Relaxed structures: P6/mmm ScB2(10-11) on P63mc BeO(11-20)

3 cells of ScB2(10-11) on 2 of BeO(11-20), with [1-10-1] along [1-101]; the film is strained by −1.2% and −2.0% in the plane and +0.4% along its normal. The learned potential PET-MAD placed the film on the substrate, for up to three pairs of terminations. DFT then relaxed up to 6 Å on each side of the interface, with the rest of the substrate held and the rest of the film rigid, and the same atoms of each slab alone.

The interface (36 B, 48 Be, 48 O and 18 Sc atoms), relaxed in r2SCAN+rVV10:
150
Lattice="4.3662 4.657 0 -4.3662 4.657 0 0 0 40.96" pbc="T T F"
O 0.573 3.904 6.585
O -1.61 5.413 6.584
O 2.757 5.413 6.584
O 0.573 8.561 6.585
Be -0.107 0.61 6.765
Be -2.291 4.052 6.765
Be 2.075 4.052 6.765
Be -0.107 5.266 6.765
Be 0.002 3.09 7.848
Be -2.18 6.227 7.848
Be 2.186 6.227 7.848
Be 0.002 7.746 7.848
O 0.538 1.551 7.88
O -1.646 3.108 7.879
O 2.72 3.108 7.879
O 0.538 6.208 7.88
O 0.533 3.877 9.238
O -1.651 5.438 9.238
O 2.716 5.438 9.238
O 0.533 8.534 9.238
Be -0.005 0.772 9.253
Be -2.188 3.886 9.254
Be 2.179 3.886 9.254
Be -0.004 5.429 9.253
O 0.533 1.552 10.575
O -1.65 3.105 10.575
Be 0 3.105 10.575
O 2.716 3.105 10.575
Be -2.183 6.209 10.575
O 0.533 6.209 10.575
Be 2.183 6.209 10.575
Be 0 7.762 10.575
Be 0 0.776 11.919
Be -2.183 3.881 11.919
O 0.533 3.881 11.919
Be 2.183 3.881 11.919
O -1.65 5.433 11.919
Be 0 5.433 11.919
O 2.716 5.433 11.919
O 0.533 8.538 11.919
O 0.533 1.552 13.264
O -1.65 3.105 13.264
Be 0 3.105 13.264
O 2.716 3.105 13.264
Be -2.183 6.209 13.264
O 0.533 6.209 13.264
Be 2.183 6.209 13.264
Be 0 7.762 13.264
Be 0 0.776 14.608
Be -2.183 3.881 14.608
O 0.533 3.881 14.608
Be 2.183 3.881 14.608
O -1.65 5.433 14.608
Be 0 5.433 14.608
O 2.716 5.433 14.608
O 0.533 8.538 14.608
O 0.533 1.552 15.953
O -1.65 3.105 15.953
Be 0 3.105 15.953
O 2.716 3.105 15.953
Be -2.183 6.209 15.953
O 0.533 6.209 15.953
Be 2.183 6.209 15.953
Be 0 7.762 15.953
Be -0.004 0.776 17.288
Be -2.181 3.882 17.295
O 0.54 3.885 17.279
Be 2.19 3.882 17.307
O -1.649 5.435 17.301
Be 0 5.436 17.294
O 2.716 5.431 17.309
O 0.535 8.538 17.284
O 0.525 1.551 18.617
O -1.641 3.105 18.63
Be 0.006 3.102 18.578
O 0.533 6.205 18.63
Be 0.004 7.749 18.596
O 2.727 3.108 18.663
Be -2.185 6.212 18.657
Be 2.18 6.2 18.674
O 0.577 3.888 19.943
Be -0.034 0.748 19.974
Be -2.156 3.908 19.997
O -1.654 5.439 20.004
Be -0.003 5.427 20.011
O 0.545 8.54 19.953
Be 2.198 3.89 20.066
O 2.7 5.429 20.06
Be -0.05 2.9 20.942
Be -0.091 7.622 21.031
O 0.5 1.525 21.23
O -1.515 3.141 21.24
O 0.52 6.265 21.268
O 2.781 3.038 21.408
Be -2.306 6.131 21.386
Be 2.103 6.385 21.436
Sc -0.857 3.469 23.442
B -2.557 5.088 23.435
Sc 3.663 5.045 23.549
B 1.828 6.516 23.523
Sc -0.688 6.571 23.526
B 1.587 3.473 23.598
B -3.161 3.479 23.997
B 1.204 1.924 24.056
B 1.204 5.018 24.052
B 0.069 1.937 25.442
B 0.066 5.001 25.444
B 0.08 8.132 25.414
Sc -2.357 5.02 25.822
Sc 2.004 6.578 25.846
Sc 2.042 3.472 25.869
B -0.444 6.577 26.15
B -0.457 3.471 26.17
B 3.923 5.026 26.152
B -1.537 3.472 27.613
B 2.83 5.027 27.612
B -1.538 6.572 27.609
Sc 0.375 1.919 27.952
Sc 0.375 5.022 27.951
Sc 0.378 8.129 27.957
B 2.289 3.471 28.333
B -2.078 5.024 28.333
B 2.289 6.576 28.333
B 1.201 3.471 29.777
B -3.165 5.023 29.777
B 1.201 6.576 29.777
Sc -1.242 3.473 30.132
Sc 3.124 5.026 30.132
Sc -1.242 6.578 30.132
B 0.665 1.919 30.485
B 0.665 5.024 30.485
B 0.665 8.128 30.485
B -0.402 1.919 31.949
B -0.402 5.023 31.949
B -0.402 8.128 31.949
Sc 1.513 3.472 32.239
Sc -2.853 5.024 32.239
Sc 1.513 6.577 32.239
B -0.921 3.472 32.656
B 3.446 5.024 32.656
B -0.921 6.576 32.656
B -2.07 3.472 34.126
B 2.296 5.024 34.126
B -2.07 6.577 34.126
Sc -0.132 1.921 34.517
Sc -0.132 5.026 34.517
Sc -0.132 8.131 34.517
B 1.728 3.471 34.599
B -2.638 5.023 34.599
B 1.728 6.576 34.599

The strained slab of P6/mmm ScB2(10-11) alone (36 B and 18 Sc atoms), relaxed in r2SCAN+rVV10:
54
Lattice="4.3662 4.657 0 -4.3662 4.657 0 0 0 25.6" pbc="T T F"
Sc -0.187 3.241 7.318
B 2.315 3.241 7.257
B -2.051 4.793 7.257
Sc 4.179 4.793 7.318
Sc -0.187 6.345 7.318
B 2.315 6.345 7.257
B -2.618 3.241 7.75
B 1.748 4.793 7.75
B -2.618 6.345 7.75
B 0.588 1.688 9.192
B 0.588 4.793 9.192
B 0.588 7.898 9.192
Sc 2.529 3.241 9.593
Sc -1.837 4.793 9.593
Sc 2.529 6.345 9.593
B 0.07 0.136 9.906
B 0.07 3.241 9.906
B 0.07 6.345 9.906
B -1.015 3.241 11.362
B 3.351 4.793 11.362
B -1.015 6.345 11.362
Sc 0.9 1.688 11.699
Sc 0.9 4.793 11.699
Sc 0.9 7.898 11.699
B -1.553 1.688 12.08
B 2.813 3.24 12.08
B -1.553 4.793 12.08
B 1.726 3.24 13.524
B -2.64 4.793 13.524
B 1.726 6.345 13.524
Sc -0.718 3.243 13.879
Sc 3.648 4.795 13.879
Sc -0.718 6.348 13.879
B 1.19 1.688 14.231
B 1.19 4.793 14.231
B 1.19 7.897 14.231
B 0.122 1.688 15.695
B 0.122 4.793 15.695
B 0.122 7.897 15.695
Sc 2.038 3.242 15.986
Sc -2.328 4.794 15.986
Sc 2.038 6.346 15.986
B -0.396 3.241 16.403
B 3.97 4.793 16.403
B -0.396 6.346 16.403
B -1.545 3.241 17.873
B 2.821 4.794 17.873
B -1.545 6.346 17.873
Sc 0.393 1.691 18.264
B 2.253 3.24 18.346
B -2.113 4.793 18.346
Sc 0.393 4.795 18.264
B 2.253 6.345 18.346
Sc 0.393 7.9 18.264
